Relaxed structures: amorphous C at 3.674 g/cm³

A learned potential made each cell by melting and quenching, and DFT then relaxed it at 0 K.

A cell of the glass, at a fixed density (C100), relaxed in r2SCAN+rVV10:
100
Lattice="8.1576 0 0 0 8.1576 0 0 0 8.1576" pbc="T T T"
C 6 7.459 0.227
C 7.303 4.819 0.289
C 3.415 1.002 0.424
C 7.43 7.199 0.41
C 3.756 3.568 0.558
C 1.735 7.008 0.776
C 8.011 0.32 0.948
C 7.377 3.419 0.865
C 5.093 4.321 0.933
C 3.205 6.583 0.91
C 1.341 0.271 1.048
C 1.382 4.81 0.956
C 5.405 1.94 1.19
C 7.648 6.011 1.241
C 3.997 2.228 1.331
C 2.669 4.211 1.346
C 3.833 7.899 1.311
C 1.75 2.947 1.416
C 6.046 3.246 1.498
C 5.288 7.692 1.479
C 0.499 3.672 1.619
C 0.951 6.044 1.605
C 5.89 0.764 2.122
C 3.294 5.36 2.083
C 7.337 0.776 2.166
C 4.722 5.193 2.214
C 1.924 0.674 2.443
C 6.803 6.108 2.434
C 5.426 6.547 2.434
C 2.164 2.167 2.577
C 3.275 0.087 2.663
C 3.652 2.347 2.853
C 6.161 3.54 2.881
C 0.356 3.728 3.144
C 1.181 5.963 3.059
C 7.73 1.646 3.159
C 2.548 5.383 3.382
C 1.122 0.2 3.498
C 4.052 1.127 3.536
C 5.138 4.36 3.456
C 5.44 0.584 3.633
C 7.259 2.981 3.566
C 1.585 2.971 3.655
C 0.277 5.073 3.769
C 7.149 5.833 3.761
C 5.01 7.233 3.786
C 3.503 7.482 3.913
C 3.962 3.451 3.959
C 0.904 7.103 4.01
C 2.543 4.011 4.143
C 0.382 1.137 4.216
C 5.966 5.165 4.466
C 2.931 6.283 4.455
C 7.692 7.106 4.694
C 1.296 2.073 4.828
C 3.474 0.59 4.873
C 7.217 3.143 5.049
C 5.241 6.304 5.005
C 7.636 0.433 5.136
C 6.212 0.89 5.058
C 0.854 5.235 5.169
C 1.666 6.557 5.15
C 4.483 2.949 5.367
C 1.726 4.157 5.481
C 6.705 4.419 5.535
C 3.874 6.092 5.517
C 2.389 1.404 5.593
C 6.057 2.285 5.552
C 0.613 3.001 5.7
C 7.833 5.17 6.056
C 7.431 6.536 6.096
C 5.696 0.059 6.184
C 4.236 0.238 6.227
C 4.603 4.093 6.242
C 5.973 6.783 6.194
C 3.412 2.305 6.39
C 2.061 7.269 6.449
C 3.526 7.155 6.543
C 0.146 0.43 6.65
C 3.669 5.107 6.599
C 1.666 0.552 6.655
C 5.853 4.095 6.82
C 2.38 4.464 6.791
C 6.189 2.661 7.033
C 0.481 3.067 7.188
C 8.125 7.172 7.217
C 4.1 1.313 7.27
C 0.11 4.591 7.319
C 2.88 3.23 7.441
C 6.171 0.521 7.542
C 1.319 6.633 7.544
C 5.445 6.335 7.594
C 1.377 5.156 7.656
C 3.947 6.244 7.663
C 7.567 1.054 7.802
C 5.404 1.704 7.832
C 7.47 2.509 7.786
C 5.922 4.977 7.995
C 1.982 1.06 8.125
C 1.711 2.544 8.08

A cell of the glass, at a fixed density (C100), relaxed in r2SCAN+rVV10:
100
Lattice="8.1576 0 0 0 8.1576 0 0 0 8.1576" pbc="T T T"
C 0.362 3.562 0.091
C 0.906 2.058 0.286
C 3.436 4.626 0.318
C 6.803 5.963 0.477
C 7.136 0.026 0.563
C 2.36 1.957 0.619
C 6.398 2.383 0.643
C 4.986 2.738 0.725
C 4.878 4.269 0.707
C 0.972 6.723 0.806
C 5.563 6.749 0.945
C 3.281 0.715 1.014
C 2.405 6.422 1.075
C 0.232 0.007 1.352
C 0.301 4.273 1.403
C 8.067 5.745 1.391
C 5.975 7.999 1.397
C 0.323 1.497 1.534
C 2.695 4.958 1.612
C 4.301 1.717 1.701
C 7.114 2.177 1.848
C 2.856 7.585 1.917
C 2.193 2.678 1.999
C 1.63 4.088 2.103
C 5.024 4.893 2.058
C 5.27 0.742 2.312
C 7.416 3.559 2.314
C 5.238 6.323 2.253
C 1.097 1.967 2.711
C 3.425 2.346 2.734
C 3.685 4.772 2.697
C 0.17 7.69 2.726
C 7.883 6.252 2.8
C 4.004 7.052 2.831
C 6.398 1.372 2.908
C 6.088 4.222 2.858
C 1.712 7.727 3.008
C 6.456 6.352 3.278
C 0.141 3.069 3.374
C 4.399 0.159 3.512
C 7.313 0.373 3.545
C 5.271 3.304 3.478
C 3.857 3.548 3.491
C 1.116 4.174 3.554
C 3.483 5.866 3.626
C 1.775 0.952 3.665
C 3.254 1.278 3.816
C 0.67 5.563 3.851
C 2.004 6.377 3.85
C 5.941 2.301 4.076
C 6.107 5.191 4.109
C 6.59 7.455 4.199
C 7.392 2.578 4.457
C 7.711 1.16 4.724
C 1.768 3.682 4.699
C 4.687 5.5 4.707
C 5.209 7.91 4.723
C 0.962 1 4.934
C 3.129 3.48 4.854
C 2.058 7.112 5.014
C 3.553 2.028 5.107
C 5.045 2.031 5.261
C 0.075 5.693 5.289
C 7.697 7.027 5.324
C 7.006 4.872 5.392
C 4.599 6.796 5.448
C 0.917 7.803 5.522
C 7.583 3.478 5.579
C 5.429 0.791 5.812
C 6.868 0.677 5.927
C 0.94 3.356 5.867
C 3.164 7.13 5.869
C 4.8 4.475 5.985
C 1.328 1.904 6.054
C 3.361 4.463 6.182
C 2.756 1.598 6.321
C 5.312 3.021 6.305
C 6.822 7.365 6.46
C 5.903 5.211 6.611
C 2.69 5.851 6.553
C 5.46 6.639 6.636
C 6.821 2.905 6.65
C 1.118 5.609 6.66
C 2.832 0.126 6.82
C 7.307 1.524 6.924
C 1.242 8.05 6.987
C 0.604 1.308 7.209
C 1.232 4.146 7.155
C 5.05 0.948 7.341
C 2.749 3.849 7.385
C 3.102 2.444 7.515
C 4.576 2.366 7.504
C 0.682 6.8 7.569
C 7.385 7.048 7.739
C 3.94 0.102 7.898
C 4.556 6.863 7.943
C 6.479 1.142 8.022
C 7.039 3.485 7.953
C 6.203 4.735 8.014
C 3.304 6.021 7.99

A cell of the glass, at a fixed density (C100), relaxed in r2SCAN+rVV10:
100
Lattice="8.1576 0 0 0 8.1576 0 0 0 8.1576" pbc="T T T"
C 7.078 6.348 0.053
C 3.08 2.516 0.184
C 5.052 5.422 0.218
C 5.665 2.857 0.32
C 6.597 0.551 0.425
C 7.999 4.086 0.446
C 4.718 6.849 0.359
C 2.555 4.818 0.541
C 2.351 6.183 0.599
C 5.405 1.379 0.668
C 6.093 7.345 0.843
C 1.018 7.834 0.907
C 2.624 0.139 0.969
C 7.406 5.294 1.039
C 0.665 1.93 1.095
C 3.435 7.021 1.073
C 8.011 0.653 1.261
C 5.92 4.938 1.387
C 5.717 3.53 1.615
C 3.031 2.92 1.663
C 0.084 3.257 1.657
C 1.286 6.562 1.665
C 2.604 4.315 1.875
C 1.914 1.963 2.038
C 5.076 1.54 2.145
C 2.723 0.77 2.234
C 0.244 5.625 2.182
C 4.477 2.917 2.288
C 5.825 7.115 2.413
C 6.921 3.09 2.468
C 1.055 4.306 2.466
C 3.526 6.653 2.488
C 5.558 5.629 2.598
C 7.592 0.511 2.662
C 4.078 0.76 2.845
C 6.465 1.646 2.85
C 3.987 5.336 2.76
C 2.158 6.793 2.935
C 4.532 7.545 3.046
C 2.01 0.017 3.246
C 1.128 1.944 3.259
C 6.998 7.503 3.269
C 0.708 0.595 3.46
C 7.757 6.235 3.502
C 4.317 3.342 3.704
C 6.798 3.913 3.801
C 6.472 5.403 3.793
C 1.206 4.022 3.942
C 3.762 4.686 4.052
C 1.816 2.683 4.166
C 3.767 1.151 4.268
C 6.011 1.771 4.298
C 2.059 6.26 4.313
C 3.335 2.504 4.387
C 5.648 3.202 4.416
C 2.297 4.864 4.511
C 4.65 7.323 4.522
C 2.659 0.294 4.672
C 0.661 6.6 4.719
C 7.985 3.839 4.767
C 0.538 8.117 4.823
C 7.236 1.518 4.87
C 7.3 0.093 4.985
C 5 0.797 4.986
C 5.469 6.166 5.014
C 3.165 7.138 5.074
C 4.571 5.006 5.335
C 1.325 2.265 5.429
C 8.046 2.481 5.52
C 1.586 0.802 5.61
C 5.415 3.809 5.743
C 3.422 2.671 5.791
C 7.613 4.772 5.802
C 2.307 4.627 5.956
C 0.217 5.948 6.057
C 2.19 3.153 6.252
C 6.899 7.794 6.344
C 3.6 5.223 6.446
C 5.756 6.767 6.39
C 5.194 1.329 6.46
C 4.643 2.756 6.457
C 3.286 6.719 6.533
C 6.556 4.368 6.648
C 1.355 5.346 6.806
C 7.665 2.161 7.021
C 1.624 0.751 7.122
C 6.664 0.921 7.074
C 7.922 6.999 7.076
C 4.511 7.359 7.163
C 6.097 5.629 7.331
C 2.033 6.569 7.371
C 4.402 0.679 7.522
C 1.817 3.02 7.616
C 1.033 7.629 7.59
C 0.84 1.926 7.741
C 6.958 3.326 7.687
C 4.326 3.204 7.806
C 3.89 4.64 7.849
C 2.988 1.014 7.946
C 1.24 4.335 7.971

A cell of the glass, at a fixed density (C100), relaxed in r2SCAN+rVV10:
100
Lattice="8.1576 0 0 0 8.1576 0 0 0 8.1576" pbc="T T T"
C 0.773 1.726 0.209
C 7.606 2.589 0.184
C 2.547 3.451 0.211
C 0.389 0.294 0.324
C 8.079 3.962 0.345
C 5.872 0.338 0.418
C 5.092 2.904 0.892
C 3.099 5.859 0.855
C 5.69 7.072 0.858
C 3.113 1.046 1.049
C 2.005 2.163 0.981
C 4.84 4.335 0.997
C 3.291 4.426 1.079
C 1.65 5.896 1.126
C 6.472 2.45 1.239
C 7.16 6.605 1.255
C 5.784 1.183 1.628
C 0.047 7.712 1.625
C 4.359 1.824 1.72
C 7.984 4.16 1.877
C 2.686 7.916 1.938
C 3.522 6.643 2.004
C 1.308 7.027 2.001
C 2.209 4.742 2.138
C 4.989 6.662 2.099
C 5.437 5.113 2.157
C 7.045 5.376 2.195
C 0.104 1.883 2.364
C 1.496 2.36 2.359
C 7.254 2.957 2.374
C 1.192 3.832 2.632
C 7.795 0.547 2.671
C 6.287 0.658 2.888
C 3.872 2.211 3.065
C 2.771 5.754 3.078
C 2.754 0.216 3.305
C 2.516 1.725 3.312
C 5.484 7.563 3.251
C 4.949 4.569 3.493
C 1.468 6.431 3.453
C 7.165 5.56 3.674
C 6.81 3.016 3.835
C 4.211 3.321 3.939
C 0.271 0.312 3.992
C 4.165 7.879 4.045
C 6.123 1.663 4.1
C 0.907 3.978 4.089
C 3.717 5.348 4.122
C 1.622 7.742 4.056
C 6.232 4.423 4.203
C 0.475 5.432 4.239
C 6.424 6.81 4.186
C 4.721 1.95 4.27
C 2.054 1.991 4.648
C 8.039 2.968 4.595
C 0.607 1.593 4.736
C 7.349 7.759 4.812
C 3.312 4.062 4.89
C 4.109 6.586 4.887
C 1.959 3.46 5.039
C 4.218 0.803 5.096
C 5.551 6.323 5.341
C 6.495 0.766 5.381
C 2.09 7.819 5.417
C 2.838 1.053 5.527
C 6.053 4.934 5.571
C 0.344 5.66 5.76
C 3.065 6.856 5.932
C 8.02 7.055 5.933
C 7.883 3.399 6.007
C 0.503 1.098 6.13
C 5.229 0.381 6.16
C 7.4 4.771 6.237
C 3.717 4.208 6.313
C 0.966 7.889 6.287
C 7.283 1.204 6.536
C 1.134 3.246 6.451
C 5.195 4.283 6.534
C 5.666 7.071 6.579
C 5.682 2.959 6.73
C 2.928 5.522 6.685
C 2.761 1.635 6.859
C 7.036 2.567 6.874
C 1.307 1.887 6.977
C 1.452 5.348 6.951
C 7.097 7.149 7.066
C 3.426 2.954 7.235
C 2.957 7.533 7.422
C 4.888 0.927 7.55
C 7.193 0.291 7.724
C 4.788 2.424 7.661
C 1.289 4.053 7.651
C 1.391 7.583 7.665
C 3.446 0.669 7.794
C 7.125 4.885 7.755
C 3.597 6.302 7.808
C 5.09 6.364 7.788
C 5.542 4.939 7.863
C 0.961 6.216 7.999
C 7.62 6.191 8.081

A cell of the glass, at a fixed density (C100), relaxed in r2SCAN+rVV10:
100
Lattice="8.1576 0 0 0 8.1576 0 0 0 8.1576" pbc="T T T"
C 2.889 2.525 0.027
C 5.2 4.68 0.005
C 3.514 1.074 0.29
C 6.091 3.411 0.483
C 7.476 5.997 0.475
C 0.417 1.998 0.562
C 7.303 1.241 0.667
C 0.098 4.789 0.731
C 1.4 7.638 0.684
C 5.813 1.995 0.979
C 3.051 4.838 1.034
C 4.284 6.717 1
C 4.445 5.272 1.107
C 1.004 0.77 1.328
C 5.616 7.329 1.342
C 2.922 3.4 1.365
C 7.236 3.918 1.353
C 0.126 2.902 1.749
C 3.363 0.758 1.771
C 6.695 6.261 1.765
C 7.837 0.779 2.016
C 0.999 4.935 2.046
C 3.394 7.396 1.999
C 2.306 5.487 2.069
C 2.068 6.901 2.057
C 2.029 1.109 2.181
C 1.446 3.532 2.181
C 5.02 4.777 2.277
C 6.491 4.781 2.313
C 5.263 2.244 2.367
C 4.354 3.433 2.444
C 4.363 1.185 2.738
C 7.776 2.042 2.836
C 5.202 8.088 2.755
C 7.406 6.669 2.939
C 7.569 8.058 3.094
C 0.404 5.818 3.214
C 4.154 7.173 3.231
C 6.364 2.229 3.448
C 4.593 5.747 3.371
C 1.525 0.95 3.51
C 1.389 6.836 3.495
C 1.647 3.246 3.594
C 3.401 5.03 3.724
C 6.235 0.007 3.756
C 0.747 2.12 3.824
C 6.782 4.64 3.799
C 3.964 3.71 3.858
C 0.621 8.049 3.92
C 3.637 1.57 4.099
C 2.951 2.865 4.305
C 5.742 5.622 4.305
C 2.576 0.729 4.403
C 6.426 3.332 4.375
C 8.101 5.097 4.404
C 6.432 6.887 4.393
C 3.321 7.601 4.47
C 5.965 1.162 4.564
C 0.951 4.081 4.703
C 2.269 6.645 4.724
C 5.106 3.569 4.996
C 2.941 5.402 5.04
C 0.509 2.713 5.148
C 4.561 1.258 5.194
C 0.658 0.1 5.45
C 7.337 2.796 5.503
C 5.416 4.924 5.514
C 1.832 0.968 5.742
C 1.988 4.501 5.659
C 6.737 1.428 5.798
C 2.596 3.179 5.798
C 7.751 5.879 5.817
C 6.859 7.111 5.808
C 3.924 7.988 5.788
C 1.546 7.158 5.916
C 4.178 5.471 6.022
C 4.714 2.498 6.063
C 7.532 0.26 6.221
C 1.488 2.294 6.185
C 6.742 4.966 6.424
C 2.546 8.15 6.508
C 4.402 6.826 6.611
C 7.434 3.693 6.703
C 0.747 6.265 6.735
C 5.784 1.916 6.882
C 3.61 3.145 6.873
C 1.561 5.052 7.004
C 5.79 6.904 7.017
C 3.982 4.575 7.179
C 6.617 2.906 7.485
C 0.654 4.057 7.614
C 6.296 5.629 7.645
C 1.299 2.638 7.693
C 7.384 0.125 7.79
C 2.835 5.335 7.822
C 3.536 6.784 7.871
C 2.677 8.013 7.927
C 0.197 7.06 8.042
C 5.114 1.119 8.066
C 5.935 7.942 8.083

A cell of the glass, at a fixed density (C100), relaxed in r2SCAN+rVV10:
100
Lattice="8.1576 0 0 0 8.1576 0 0 0 8.1576" pbc="T T T"
C 6.104 2.648 0.104
C 7.835 5.266 0.223
C 5.651 4.004 0.28
C 4.077 3.982 0.41
C 7.815 6.772 0.353
C 3.533 6.944 0.396
C 3.725 2.541 0.491
C 7.775 1.101 0.639
C 2.031 1.132 0.698
C 0.943 7.34 0.726
C 5.273 0.609 0.777
C 7.633 2.538 0.787
C 4.991 2.018 0.961
C 0.816 3.623 1.086
C 2.713 5.867 1.056
C 5.589 6.543 1.207
C 0.824 0.536 1.288
C 4.531 7.57 1.264
C 6.62 0.513 1.478
C 2.765 2.029 1.584
C 3.756 4.874 1.642
C 6.899 7.134 1.569
C 5.864 4.12 1.739
C 0.034 4.741 1.65
C 1.709 6.591 1.825
C 5.112 5.433 2.009
C 1.675 2.974 2.146
C 7.498 2.61 2.24
C 5.339 2.689 2.184
C 7.159 4.039 2.367
C 0.668 5.778 2.541
C 3.924 7.917 2.539
C 6.454 1.716 2.648
C 3.335 1.168 2.747
C 0.79 0.703 2.811
C 0.559 2.206 2.901
C 7.558 6.647 2.897
C 2.584 7.256 2.947
C 3.598 4.217 3.019
C 4.601 3.135 3.324
C 2.197 3.877 3.274
C 2.155 0.456 3.387
C 5.142 6.045 3.383
C 4.892 7.527 3.523
C 8.114 7.805 3.567
C 6.92 4.402 3.733
C 1.582 5.266 3.668
C 4.004 1.933 3.879
C 6.549 5.83 3.856
C 3.946 5.294 3.971
C 2.716 6.203 4.04
C 6.431 1.843 4.159
C 5.888 3.447 4.181
C 0.482 2.717 4.316
C 1.921 3.061 4.53
C 8.029 4.055 4.611
C 5.152 1.407 4.758
C 2.274 0.775 4.856
C 2.921 2.1 4.87
C 0.984 4.939 4.93
C 0.148 7.713 4.875
C 4.772 8.096 4.874
C 7.821 1.714 5.059
C 4.229 4.817 5.34
C 6.5 6.16 5.323
C 0.883 0.659 5.42
C 5.438 3.897 5.502
C 2.878 6.693 5.597
C 3.304 8.129 5.595
C 1.86 3.931 5.691
C 5.387 7.044 5.736
C 7.73 6.797 5.846
C 5.033 2.484 5.949
C 7.678 4.298 6.05
C 4.208 6.152 6.02
C 3.6 2.653 6.115
C 0.537 5.728 6.058
C 3.241 4.088 6.154
C 6.401 4.839 6.184
C 7.292 1.843 6.487
C 7.971 3.093 6.734
C 1.774 6.311 6.75
C 1.038 0.679 6.875
C 3.7 0.558 7.049
C 5.886 1.888 6.975
C 1.187 3.228 6.986
C 5.872 7.442 7.078
C 7.337 7.502 7.175
C 7.833 0.744 7.342
C 3.231 1.948 7.281
C 5.213 0.543 7.442
C 1.785 1.862 7.479
C 3.434 4.709 7.502
C 4.185 6.015 7.478
C 1.597 7.58 7.518
C 6.383 5.05 7.696
C 2.168 5.286 7.917
C 5.558 6.233 7.93
C 1.066 4.351 8.021
C 2.823 8.09 8.059
